Relaxed structures from a DFT study of Ir on Al's site in Al2O3 (R-3c)

They can include metastable forms and reference structures, such as a clean host or a free molecule. Learned potentials proposed many of the starting structures, and made any amorphous part.

A periodic cell (Al75IrO114, charge +2, net moment 2 μB), relaxed in HSE06:
190
Lattice="4.7529 10.9763 -4.3267 7.1293 -9.6043 -4.3267 -11.8822 -1.372 -4.3267" pbc="T T T"
O -0.728 -1.486 -11.902
O 1.646 0.114 -11.903
O -0.922 1.37 -11.898
Al -0.004 -0.003 -11.061
Al 0.001 -2.744 -10.575
Al -2.381 1.372 -10.572
Al 2.376 1.372 -10.585
O -1.636 -5.361 -9.73
O -3.827 -4.125 -9.744
O 0.925 -4.112 -9.733
O -1.65 -2.853 -9.737
O 3.109 -2.856 -9.733
O -4.032 -1.263 -9.736
O 0.726 -1.257 -9.737
O 5.48 -1.265 -9.733
O -1.458 0.002 -9.734
O 3.296 0.002 -9.734
O -4.032 1.258 -9.733
O 0.729 1.261 -9.734
O 5.478 1.258 -9.74
O -1.651 2.855 -9.735
O 3.102 2.855 -9.735
O -3.83 4.114 -9.732
O 0.923 4.119 -9.744
O -1.648 5.374 -9.734
Al -4.754 -5.488 -8.894
Al 0.01 -5.477 -8.882
Al -2.381 -1.374 -8.9
Al 2.376 -1.377 -8.92
Al 7.132 -1.378 -8.9
Al -4.746 2.747 -8.89
Al 4.758 2.748 -8.918
Al -0.005 2.751 -8.922
Al -2.373 6.853 -8.885
Al -4.758 -8.233 -8.387
Al -2.378 -4.112 -8.411
Al 2.377 -4.118 -8.414
Al -4.739 0.016 -8.411
Al -0.02 -0.003 -8.426
Al 4.768 -0.014 -8.429
Al 9.503 -0.004 -8.411
Al -2.379 4.12 -8.414
Al 2.382 4.139 -8.432
Al -4.754 8.23 -8.393
O -0.925 -9.604 -7.579
O -3.104 -8.345 -7.58
O -5.482 -6.747 -7.574
O -0.73 -6.749 -7.575
O -3.299 -5.49 -7.582
O 1.454 -5.485 -7.569
O -5.482 -4.227 -7.574
O -0.732 -4.229 -7.569
O 4.025 -4.225 -7.57
O -3.108 -2.632 -7.575
O 1.639 -2.631 -7.575
O 6.402 -2.637 -7.575
O -5.67 -1.364 -7.566
O -0.924 -1.37 -7.571
O 3.823 -1.363 -7.559
O 8.585 -1.379 -7.576
O -3.104 -0.11 -7.575
O 1.642 -0.113 -7.575
O 6.402 -0.117 -7.572
O -5.478 1.492 -7.569
O -0.721 1.489 -7.563
O 4.038 1.48 -7.581
O 8.779 1.48 -7.568
O -3.293 2.746 -7.57
O 6.213 2.737 -7.573
O 1.446 2.761 -7.589
O -5.477 4.005 -7.567
O -0.724 4.015 -7.573
O 4.025 3.998 -7.566
O 8.775 4.002 -7.568
O -7.858 5.595 -7.573
O -3.102 5.601 -7.568
O 1.65 5.602 -7.571
O -5.675 6.86 -7.57
O -0.921 6.865 -7.569
O -3.105 8.122 -7.571
Al 2.377 1.39 -6.913
Al -7.13 -6.862 -6.729
Al -2.378 -6.856 -6.739
Al 2.372 -6.86 -6.729
Al -4.748 -2.753 -6.727
Al -0.019 -2.75 -6.735
Al 4.757 -2.747 -6.733
Al 9.511 -2.732 -6.728
Al -7.099 1.42 -6.7
Al -2.384 1.37 -6.733
Al 7.141 1.359 -6.734
Al -4.751 5.492 -6.728
Al 0.003 5.507 -6.737
Al 4.757 5.497 -6.738
Al -2.375 9.604 -6.738
Al -4.755 -5.486 -6.251
Al -2.393 -1.378 -6.261
Al 2.354 -1.425 -6.287
Al 7.142 -1.381 -6.261
Al -0.039 2.784 -6.287
Al 4.81 2.757 -6.279
Al 2.377 6.88 -6.266
Al 2.374 -9.603 -6.249
Al 0.001 -5.485 -6.248
Al 4.732 -5.479 -6.244
Al -7.115 -1.386 -6.211
Al -9.49 2.788 -6.196
Al -4.74 2.755 -6.246
Al 7.131 6.845 -6.245
Al -2.374 6.857 -6.248
O 3.101 2.686 -5.453
O 3.098 -8.12 -5.405
O 0.919 -6.857 -5.408
O 5.659 -6.861 -5.398
O -1.649 -5.597 -5.411
O 3.098 -5.598 -5.405
O 7.857 -5.614 -5.42
O -8.774 -4.01 -5.404
O -4.025 -4.004 -5.412
O 0.728 -3.997 -5.408
O 5.478 -4.008 -5.408
O -6.208 -2.752 -5.406
O -1.454 -2.735 -5.409
O 3.296 -2.739 -5.406
O -8.779 -1.483 -5.419
O -4.034 -1.484 -5.412
O 0.733 -1.473 -5.401
O 5.494 -1.5 -5.415
O -6.407 0.12 -5.41
O -1.677 0.106 -5.413
O 3.14 0.113 -5.419
O 0.873 1.327 -5.433
O -8.596 1.377 -5.428
O -3.835 1.377 -5.406
O 5.661 1.369 -5.401
O -6.403 2.642 -5.409
O -1.647 2.63 -5.404
O -4.022 4.232 -5.405
O 0.742 4.204 -5.393
O 5.481 4.231 -5.405
O -1.446 5.48 -5.406
O 3.312 5.52 -5.422
O 0.736 6.736 -5.406
O 5.486 6.751 -5.407
O 3.104 8.351 -5.412
O 0.916 9.6 -5.41
Al 4.735 -8.233 -4.553
Al -2.378 -4.109 -4.576
Al 2.375 -4.118 -4.563
Al -0.094 -0.06 -4.56
Al -9.509 -0.002 -4.566
Al -4.753 0.001 -4.566
Al 4.851 -0.048 -4.554
Al -2.381 4.116 -4.564
Al 2.392 4.23 -4.589
Al 4.751 8.231 -4.565
Ir 2.363 1.375 -4.168
Al 2.378 -6.858 -4.087
Al 0.006 -2.763 -4.083
Al 4.753 -2.762 -4.084
Al -4.754 -2.741 -4.087
Al -7.127 1.374 -4.071
Al -2.397 1.379 -4.085
Al -0.018 5.485 -4.082
Al 4.775 5.501 -4.087
O -0.922 -4.116 -3.251
O 4.031 -1.245 -3.256
O 3.805 4.11 -3.26
O 1.648 -5.378 -3.244
O 3.829 -4.117 -3.242
O -3.106 -2.855 -3.249
O 1.652 -2.857 -3.241
O -5.483 -1.258 -3.25
O -0.73 -1.268 -3.237
O 1.459 -0.056 -3.248
O -3.3 0.001 -3.244
O -0.723 1.243 -3.248
O -5.481 1.262 -3.245
O 4.064 1.281 -3.22
O 1.619 2.808 -3.232
O -3.105 2.859 -3.24
O -0.921 4.105 -3.239
O 1.647 5.353 -3.24
Al -2.397 -1.375 -2.4
Al 2.407 -1.42 -2.363
Al -0.082 2.732 -2.347
Al -0.042 -0.019 -1.878
O 0.923 -1.372 -1.084
O -1.668 -0.11 -1.074
O 0.721 1.471 -1.098

A periodic cell (Al75IrO114, charge +1, net moment 1 μB), relaxed in HSE06:
190
Lattice="4.7529 10.9763 -4.3267 7.1293 -9.6043 -4.3267 -11.8822 -1.372 -4.3267" pbc="T T T"
O -0.74 -1.495 -11.903
O 1.602 0.084 -11.943
O -0.915 1.373 -11.895
Al -0.066 -0.03 -11.049
Al -0.003 -2.753 -10.579
Al -2.388 1.384 -10.571
Ir 2.376 1.372 -10.642
O -1.65 -5.375 -9.736
O -3.831 -4.115 -9.738
O 0.92 -4.115 -9.733
O -1.649 -2.854 -9.736
O 3.1 -2.866 -9.73
O -4.029 -1.26 -9.736
O 5.489 -1.273 -9.733
O 0.721 -1.25 -9.743
O 3.322 -0.075 -9.704
O -1.471 -0.001 -9.733
O 5.475 1.249 -9.743
O -4.029 1.263 -9.734
O 0.65 1.277 -9.704
O -1.657 2.864 -9.731
O 3.157 2.914 -9.704
O -3.834 4.12 -9.732
O 0.933 4.117 -9.743
O -1.647 5.377 -9.733
Al -4.754 -5.481 -8.898
Al -0.004 -5.477 -8.894
Al -2.388 -1.375 -8.892
Al 2.353 -1.413 -8.868
Al 7.137 -1.38 -8.892
Al -4.755 2.747 -8.892
Al 4.8 2.744 -8.868
Al -0.024 2.785 -8.868
Al -2.365 6.858 -8.894
Al -4.796 -8.223 -8.438
Al -2.376 -4.106 -8.421
Al 2.379 -4.13 -8.41
Al -4.753 0.002 -8.412
Al -0.018 -0.007 -8.386
Al 4.768 -0.012 -8.386
Al 9.497 -0.004 -8.421
Al -2.39 4.12 -8.41
Al 2.379 4.135 -8.386
Al -4.74 8.191 -8.438
O -0.874 -9.631 -7.616
O -3.105 -8.29 -7.616
O -0.73 -6.754 -7.568
O -5.482 -6.746 -7.572
O -3.301 -5.472 -7.576
O 1.453 -5.493 -7.569
O -5.481 -4.226 -7.572
O -0.729 -4.231 -7.572
O 4.025 -4.231 -7.57
O -3.105 -2.631 -7.574
O 1.644 -2.64 -7.57
O 6.401 -2.634 -7.572
O -5.674 -1.371 -7.573
O -0.925 -1.377 -7.569
O 3.83 -1.38 -7.564
O 8.583 -1.373 -7.574
O -3.105 -0.111 -7.572
O 1.645 -0.112 -7.58
O 6.408 -0.112 -7.57
O -5.481 1.484 -7.572
O -0.734 1.489 -7.564
O 4.027 1.481 -7.58
O 8.781 1.484 -7.572
O -3.301 2.746 -7.57
O 1.456 2.747 -7.58
O 6.217 2.744 -7.57
O -5.483 4.004 -7.569
O -0.732 4.012 -7.571
O 4.032 4.007 -7.564
O 8.783 4.005 -7.569
O -7.858 5.599 -7.572
O -3.108 5.604 -7.569
O 1.646 5.605 -7.57
O -5.676 6.858 -7.572
O -0.923 6.862 -7.572
O -3.108 8.125 -7.568
Al -7.132 -6.855 -6.727
Al 2.382 -6.861 -6.727
Al -2.37 -6.788 -6.722
Al -4.75 -2.744 -6.734
Al -0.004 -2.748 -6.725
Al 4.755 -2.75 -6.727
Al 9.504 -2.741 -6.734
Al -7.127 1.375 -6.75
Al -2.383 1.373 -6.727
Al 2.376 1.372 -6.734
Al 7.134 1.371 -6.725
Al -4.757 5.484 -6.727
Al -0.002 5.493 -6.725
Al 4.757 5.493 -6.727
Al -2.318 9.563 -6.722
Al 2.385 -9.602 -6.252
Al -4.76 -5.481 -6.252
Al 4.751 -5.487 -6.251
Al -7.115 -1.375 -6.263
Al -4.752 2.745 -6.251
Al -9.511 2.758 -6.263
Al 7.129 6.859 -6.251
Al 0.016 -5.485 -6.244
Al -2.378 -1.371 -6.249
Al 2.379 -1.374 -6.239
Al 7.128 -1.374 -6.249
Al -0.004 2.743 -6.239
Al 4.753 2.748 -6.239
Al -2.382 6.845 -6.244
Al 2.378 6.86 -6.249
O 3.103 -8.122 -5.407
O 0.932 -6.858 -5.404
O 5.669 -6.866 -5.41
O -1.642 -5.586 -5.406
O 3.108 -5.6 -5.406
O 7.854 -5.603 -5.408
O -8.771 -4.005 -5.41
O -4.023 -4.005 -5.409
O 0.731 -4.003 -5.407
O 5.481 -4.006 -5.409
O -6.207 -2.743 -5.409
O -1.454 -2.741 -5.409
O 3.298 -2.746 -5.406
O -8.773 -1.491 -5.423
O -4.025 -1.485 -5.412
O 0.729 -1.483 -5.41
O 5.481 -1.485 -5.409
O -6.404 0.115 -5.408
O -1.651 0.112 -5.409
O 3.104 0.113 -5.412
O -8.582 1.38 -5.424
O -3.834 1.372 -5.409
O 0.922 1.371 -5.412
O 5.673 1.373 -5.41
O -6.404 2.639 -5.41
O -1.651 2.633 -5.406
O 3.102 2.632 -5.412
O -4.027 4.224 -5.406
O 0.727 4.226 -5.41
O 5.482 4.229 -5.406
O -1.456 5.484 -5.407
O 3.298 5.49 -5.409
O 0.729 6.745 -5.409
O 5.481 6.75 -5.409
O 3.102 8.344 -5.412
O 0.919 9.603 -5.409
Al -9.506 0 -4.702
Al 4.745 -8.241 -4.567
Al -2.374 -4.105 -4.565
Al 2.379 -4.116 -4.565
Al -4.747 -0.003 -4.572
Al -0.002 0 -4.573
Al 4.754 -0.002 -4.573
Al -2.378 4.113 -4.565
Al 2.377 4.118 -4.573
Al 4.747 8.228 -4.572
Al 2.387 -6.851 -4.083
Al -4.745 -2.75 -4.094
Al 0.001 -2.745 -4.086
Al 4.753 -2.745 -4.087
Al -7.1 1.404 -4.112
Al -2.378 1.372 -4.087
Al 2.376 1.372 -4.095
Al -0.002 5.488 -4.086
Al 4.753 5.489 -4.087
O 1.652 -5.375 -3.243
O -0.92 -4.116 -3.245
O 3.832 -4.114 -3.243
O -3.103 -2.856 -3.248
O 1.649 -2.856 -3.246
O -5.465 -1.266 -3.249
O -0.727 -1.261 -3.246
O 4.027 -1.26 -3.25
O -3.296 0 -3.245
O 1.456 0.001 -3.247
O -5.478 1.26 -3.245
O -0.728 1.258 -3.25
O 4.024 1.261 -3.247
O -3.103 2.854 -3.243
O 1.649 2.855 -3.248
O -0.922 4.116 -3.246
O 3.83 4.118 -3.25
O 1.647 5.377 -3.246
Al -2.378 -1.375 -2.408
Al 2.377 -1.376 -2.423
Al -0.004 2.745 -2.423
Al -0.01 -0.011 -1.936
O 0.925 -1.372 -1.081
O -1.649 -0.114 -1.082
O 0.719 1.483 -1.097

A periodic cell (Al75IrO114), relaxed in HSE06:
190
Lattice="4.7529 10.9763 -4.3267 7.1293 -9.6043 -4.3267 -11.8822 -1.372 -4.3267" pbc="T T T"
O -0.731 -1.485 -11.895
O 1.647 0.113 -11.902
O -0.921 1.374 -11.9
Al -0.001 -0.001 -11.061
Al 0.001 -2.745 -10.576
Al -2.377 1.373 -10.577
Al 2.376 1.372 -10.588
O -1.649 -5.373 -9.732
O -3.831 -4.112 -9.73
O 0.92 -4.117 -9.733
O -1.648 -2.855 -9.734
O 3.102 -2.857 -9.738
O -4.023 -1.26 -9.738
O 0.726 -1.261 -9.74
O 5.481 -1.261 -9.737
O -1.456 0 -9.737
O 3.297 0 -9.743
O -4.023 1.261 -9.734
O 0.727 1.26 -9.743
O 5.481 1.259 -9.74
O -1.65 2.858 -9.738
O 3.103 2.856 -9.743
O -3.83 4.115 -9.734
O 0.921 4.118 -9.74
O -1.65 5.378 -9.732
Al -4.757 -5.482 -8.887
Al 0 -5.488 -8.891
Al -2.377 -1.373 -8.894
Al 2.376 -1.372 -8.908
Al 7.129 -1.372 -8.894
Al -4.749 2.745 -8.89
Al 0 2.744 -8.908
Al 4.753 2.744 -8.908
Al -2.377 6.86 -8.891
Al -4.752 -8.226 -8.409
Al -2.377 -4.117 -8.412
Al 2.373 -4.118 -8.414
Al -4.749 0.003 -8.409
Al -0.007 0.001 -8.42
Al 4.755 -0.006 -8.42
Al 9.506 0 -8.412
Al -2.377 4.119 -8.415
Al 2.38 4.122 -8.42
Al -4.759 8.231 -8.409
O -0.922 -9.606 -7.575
O -3.103 -8.343 -7.575
O -5.484 -6.748 -7.565
O -0.727 -6.749 -7.573
O -3.298 -5.485 -7.568
O 1.455 -5.488 -7.571
O -5.482 -4.23 -7.569
O -0.729 -4.23 -7.571
O 4.018 -4.225 -7.571
O -3.099 -2.634 -7.57
O 1.641 -2.636 -7.575
O 6.4 -2.63 -7.572
O -5.644 -1.387 -7.572
O -0.921 -1.371 -7.573
O 3.831 -1.383 -7.586
O 8.583 -1.366 -7.57
O -3.102 -0.112 -7.572
O 1.648 -0.118 -7.592
O 6.4 -0.112 -7.573
O -5.467 1.492 -7.567
O -0.737 1.49 -7.586
O 4.03 1.486 -7.592
O 8.779 1.484 -7.571
O -3.293 2.748 -7.571
O 1.45 2.748 -7.592
O 6.215 2.74 -7.575
O -5.479 4.006 -7.571
O -0.728 4.013 -7.575
O 4.035 4.009 -7.586
O 8.778 4.004 -7.571
O -7.855 5.6 -7.569
O -3.105 5.6 -7.571
O 1.649 5.599 -7.573
O -5.673 6.857 -7.565
O -0.923 6.862 -7.571
O -3.106 8.12 -7.573
Al 2.376 1.372 -6.794
Al -7.13 -6.86 -6.73
Al -2.377 -6.859 -6.735
Al 2.376 -6.86 -6.73
Al -4.745 -2.751 -6.728
Al -0.009 -2.747 -6.729
Al 4.754 -2.745 -6.731
Al 9.507 -2.733 -6.728
Al -7.114 1.393 -6.717
Al -2.378 1.371 -6.731
Al 7.136 1.366 -6.729
Al -4.753 5.488 -6.729
Al 0.001 5.497 -6.729
Al 4.752 5.49 -6.731
Al -2.376 9.604 -6.735
Al 0 -5.489 -6.25
Al 2.367 -1.406 -6.272
Al -0.025 2.769 -6.272
Al 4.786 2.753 -6.272
Al -2.378 6.86 -6.25
Al 2.376 -9.602 -6.249
Al -4.755 -5.489 -6.249
Al 4.746 -5.483 -6.249
Al -7.116 -1.369 -6.234
Al -2.38 -1.373 -6.25
Al 7.131 -1.374 -6.25
Al -4.746 2.747 -6.249
Al -9.516 2.754 -6.234
Al 2.376 6.863 -6.25
Al 7.127 6.852 -6.249
O 3.167 0.056 -5.484
O 0.84 1.345 -5.485
O 3.12 2.715 -5.484
O 3.105 -8.121 -5.406
O 0.922 -6.861 -5.411
O 5.667 -6.858 -5.407
O -1.649 -5.599 -5.41
O 3.102 -5.601 -5.407
O 7.846 -5.588 -5.387
O -8.777 -4.011 -5.407
O -4.026 -4.006 -5.408
O 0.726 -4.007 -5.407
O 5.477 -4.004 -5.406
O 3.295 -2.754 -5.412
O -6.206 -2.746 -5.405
O -1.457 -2.747 -5.411
O -8.778 -1.488 -5.412
O -4.022 -1.487 -5.403
O 0.727 -1.487 -5.41
O 5.489 -1.492 -5.407
O -6.387 0.115 -5.387
O -1.661 0.108 -5.407
O -8.582 1.374 -5.412
O -3.831 1.374 -5.406
O 5.677 1.374 -5.41
O -6.397 2.637 -5.407
O -1.657 2.639 -5.412
O -4.026 4.23 -5.407
O 0.724 4.23 -5.41
O 5.49 4.231 -5.412
O -1.458 5.491 -5.408
O 3.3 5.5 -5.407
O 5.481 6.746 -5.406
O 0.725 6.751 -5.411
O 3.099 8.343 -5.403
O 0.919 9.605 -5.408
Al 4.752 -8.232 -4.565
Al -2.378 -4.116 -4.567
Al 2.374 -4.12 -4.564
Al -9.506 0 -4.581
Al -4.746 0 -4.561
Al -0.025 -0.022 -4.553
Al 4.784 -0.01 -4.552
Al -2.38 4.12 -4.564
Al 2.369 4.149 -4.552
Al 4.749 8.226 -4.561
Ir 2.376 1.372 -4.171
Al 2.379 -6.862 -4.088
Al -4.754 -2.744 -4.086
Al -0.001 -2.75 -4.082
Al 4.751 -2.747 -4.087
Al -7.126 1.368 -4.082
Al -2.379 1.375 -4.087
Al -0.005 5.491 -4.082
Al 4.756 5.488 -4.087
O 1.649 -5.383 -3.244
O -0.923 -4.118 -3.246
O 3.832 -4.119 -3.244
O -3.109 -2.86 -3.243
O 1.648 -2.872 -3.24
O -5.478 -1.262 -3.241
O -0.756 -1.279 -3.246
O 4.028 -1.26 -3.248
O 1.39 -0.103 -3.202
O -3.3 0.002 -3.242
O -5.479 1.263 -3.239
O -0.73 1.258 -3.248
O 4.147 1.256 -3.202
O -3.107 2.857 -3.244
O 1.591 2.964 -3.202
O -0.936 4.125 -3.24
O 3.83 4.119 -3.248
O 1.646 5.41 -3.245
Al -2.387 -1.376 -2.401
Al 2.386 -1.396 -2.39
Al -0.026 2.747 -2.39
Al -0.004 -0.014 -1.907
O 0.915 -1.387 -1.06
O -1.652 -0.113 -1.078
O 0.723 1.486 -1.085

A periodic cell (Al75IrO114, charge +2, net moment 2 μB), relaxed in DD-r2SCAN (32.2% exact exchange):
190
Lattice="4.7188 10.8976 -4.2966 7.0782 -9.5354 -4.2966 -11.797 -1.3622 -4.2966" pbc="T T T"
O -0.723 -1.475 -11.819
O 1.635 0.112 -11.819
O -0.914 1.359 -11.815
Al -0.003 -0.004 -10.983
Al 0.001 -2.725 -10.502
Al -2.363 1.362 -10.499
Al 2.359 1.362 -10.511
O -1.624 -5.324 -9.662
O -3.8 -4.096 -9.675
O 0.918 -4.083 -9.664
O -1.637 -2.833 -9.669
O 3.087 -2.835 -9.664
O -4.003 -1.255 -9.667
O 5.442 -1.257 -9.665
O 0.721 -1.25 -9.669
O -1.447 0.001 -9.666
O 3.272 0.002 -9.665
O -4.002 1.249 -9.665
O 5.44 1.249 -9.671
O 0.725 1.252 -9.665
O -1.638 2.833 -9.667
O 3.081 2.833 -9.666
O -3.802 4.083 -9.664
O 0.916 4.089 -9.675
O -1.635 5.336 -9.665
Al 2.359 -1.368 -8.856
Al -0.005 2.73 -8.858
Al 4.725 2.727 -8.854
Al -4.72 -5.449 -8.831
Al 0.011 -5.438 -8.819
Al -2.363 -1.365 -8.837
Al 7.082 -1.368 -8.837
Al -4.712 2.726 -8.827
Al -2.355 6.803 -8.822
Al -2.36 -4.083 -8.352
Al 2.361 -4.089 -8.356
Al -4.704 0.015 -8.352
Al -0.019 -0.004 -8.368
Al 4.734 -0.014 -8.37
Al 9.436 -0.004 -8.353
Al -2.361 4.09 -8.355
Al 2.365 4.109 -8.374
Al -4.723 -8.175 -8.329
Al -4.719 8.17 -8.335
O -0.917 -9.536 -7.525
O -3.082 -8.285 -7.526
O -5.442 -6.7 -7.52
O -0.724 -6.701 -7.522
O -3.274 -5.451 -7.528
O 1.445 -5.447 -7.516
O -5.443 -4.196 -7.521
O -0.726 -4.198 -7.516
O 3.997 -4.195 -7.517
O -3.085 -2.614 -7.522
O 1.628 -2.614 -7.522
O 6.356 -2.619 -7.521
O -5.627 -1.356 -7.513
O -0.916 -1.361 -7.518
O 3.797 -1.353 -7.505
O 8.525 -1.369 -7.523
O -3.081 -0.11 -7.522
O 1.631 -0.114 -7.522
O 6.357 -0.116 -7.518
O -5.438 1.479 -7.516
O -0.715 1.476 -7.51
O 4.009 1.468 -7.527
O 8.717 1.468 -7.515
O -3.268 2.726 -7.516
O 1.438 2.74 -7.534
O 6.17 2.717 -7.52
O -5.438 3.976 -7.513
O -0.719 3.986 -7.52
O 3.996 3.97 -7.512
O 8.713 3.974 -7.514
O -7.801 5.554 -7.519
O -3.079 5.56 -7.515
O 1.639 5.56 -7.518
O -5.633 6.81 -7.516
O -0.913 6.815 -7.516
O -3.082 8.064 -7.518
Al 2.36 1.378 -6.864
Al -7.078 -6.813 -6.681
Al -2.36 -6.808 -6.69
Al 2.356 -6.812 -6.68
Al -4.713 -2.734 -6.679
Al -0.017 -2.73 -6.687
Al 4.724 -2.727 -6.685
Al 9.444 -2.713 -6.68
Al 7.09 1.349 -6.686
Al -7.047 1.409 -6.651
Al -2.366 1.36 -6.685
Al -4.716 5.452 -6.68
Al 0.003 5.467 -6.688
Al 4.723 5.457 -6.689
Al -2.357 9.535 -6.689
Al 2.358 -9.535 -6.206
Al -4.721 -5.447 -6.208
Al 0.001 -5.446 -6.204
Al 4.698 -5.44 -6.201
Al -7.062 -1.377 -6.168
Al -2.375 -1.37 -6.218
Al 2.338 -1.414 -6.243
Al 7.091 -1.371 -6.218
Al -4.706 2.734 -6.202
Al 4.775 2.737 -6.235
Al -9.421 2.768 -6.153
Al -0.038 2.763 -6.243
Al -2.357 6.807 -6.205
Al 2.361 6.831 -6.223
Al 7.081 6.795 -6.202
O 3.077 -8.062 -5.367
O 0.912 -6.808 -5.37
O 5.618 -6.812 -5.36
O -1.636 -5.557 -5.372
O 3.076 -5.557 -5.367
O 7.802 -5.572 -5.381
O -8.71 -3.983 -5.366
O -3.995 -3.977 -5.373
O 0.723 -3.97 -5.369
O 5.439 -3.98 -5.369
O -6.164 -2.734 -5.367
O -1.444 -2.717 -5.371
O 3.272 -2.719 -5.368
O -8.715 -1.471 -5.382
O -4.004 -1.474 -5.374
O 0.728 -1.463 -5.364
O 5.455 -1.488 -5.376
O -6.36 0.117 -5.371
O -1.664 0.104 -5.375
O 3.115 0.115 -5.377
O 0.869 1.317 -5.394
O -8.534 1.365 -5.39
O -3.808 1.367 -5.368
O 5.62 1.359 -5.364
O -6.356 2.623 -5.371
O -1.634 2.611 -5.366
O 3.079 2.666 -5.411
O -3.992 4.2 -5.366
O 0.738 4.173 -5.356
O 5.443 4.199 -5.366
O -1.436 5.441 -5.368
O 3.288 5.481 -5.383
O 0.731 6.688 -5.368
O 5.448 6.702 -5.368
O 3.083 8.29 -5.374
O 0.91 9.531 -5.372
Al 2.375 4.203 -4.556
Al 4.702 -8.175 -4.52
Al -2.361 -4.08 -4.543
Al 2.358 -4.09 -4.53
Al -0.094 -0.062 -4.528
Al -9.44 -0.002 -4.532
Al -4.718 0 -4.532
Al 4.817 -0.047 -4.521
Al -2.363 4.086 -4.531
Al 4.717 8.171 -4.532
Al 2.362 -6.81 -4.058
Al -4.72 -2.722 -4.058
Al 0.006 -2.744 -4.055
Al 4.719 -2.742 -4.056
Al -2.379 1.369 -4.057
Ir 2.344 1.367 -4.132
Al -0.017 5.446 -4.054
Al 4.742 5.461 -4.058
Al -7.075 1.363 -4.043
O 1.636 -5.341 -3.221
O -0.914 -4.087 -3.228
O 3.803 -4.088 -3.219
O -3.083 -2.834 -3.225
O 1.64 -2.837 -3.217
O -5.443 -1.25 -3.226
O -0.725 -1.26 -3.214
O 4.002 -1.236 -3.233
O 1.448 -0.059 -3.223
O -3.274 0.001 -3.221
O -0.716 1.234 -3.226
O -5.442 1.253 -3.221
O 4.038 1.27 -3.2
O -3.082 2.837 -3.217
O 1.605 2.791 -3.21
O -0.913 4.076 -3.216
O 3.779 4.079 -3.237
O 1.635 5.316 -3.217
Al -2.378 -1.365 -2.382
Al 2.39 -1.412 -2.345
Al -0.081 2.713 -2.329
Al -0.039 -0.02 -1.866
O 0.917 -1.363 -1.075
O -1.654 -0.109 -1.067
O 0.717 1.46 -1.09
